Relaxed structures from a DFT study of gaseous SiCl2(NMe2); name: dichloro(dimethylamido)silicon

They can include metastable forms and fragments. An ion may have rearranged or come apart. Learned potentials proposed many of the starting structures.

The neutral form of SiCl2(NMe2) (2 C, 2 Cl, 6 H, 1 N and 1 Si atoms, doublet), relaxed in ωB97X-D3(BJ):
12
pbc="F F F"
Si -1.722 -0.287 -0.428
Cl -2.621 1.548 -0.725
Cl -2.633 -1.218 1.173
C 0.725 0.994 -0.694
N -0.08 -0.027 -0.039
C 0.717 -1.012 0.676
H 1.426 0.55 -1.411
H 0.091 1.706 -1.22
H 1.305 1.544 0.056
H 1.418 -1.522 0.004
H 0.077 -1.759 1.145
H 1.296 -0.517 1.463

The cation of SiCl2(NMe2) (2 C, 2 Cl, 6 H, 1 N and 1 Si atoms, charge +1, singlet), relaxed in ωB97X-D3(BJ):
12
pbc="F F F"
Si -1.699 0.012 0.01
Cl -2.705 1.402 -0.935
Cl -2.714 -1.366 0.964
C 0.746 1.014 -0.702
N -0.067 0.001 0.001
C 0.74 -1.024 0.694
H 1.366 0.516 -1.448
H 0.111 1.748 -1.197
H 1.384 1.523 0.022
H 1.36 -1.543 -0.039
H 0.101 -1.748 1.197
H 1.377 -0.535 1.432

The anion of SiCl2(NMe2) (2 C, 2 Cl, 6 H, 1 N and 1 Si atoms, charge -1, singlet), relaxed in ωB97X-D3(BJ):
12
pbc="F F F"
Si -1.733 -0.72 -0.304
Cl -1.267 -0.568 -2.506
Cl -2.882 1.167 -0.211
C 0.448 1.105 -0.12
N -0.203 -0.098 0.341
C 0.746 -1.09 0.787
H 1.116 0.909 -0.975
H -0.297 1.835 -0.435
H 1.054 1.552 0.684
H 1.469 -1.37 -0.001
H 0.22 -1.999 1.094
H 1.328 -0.723 1.648
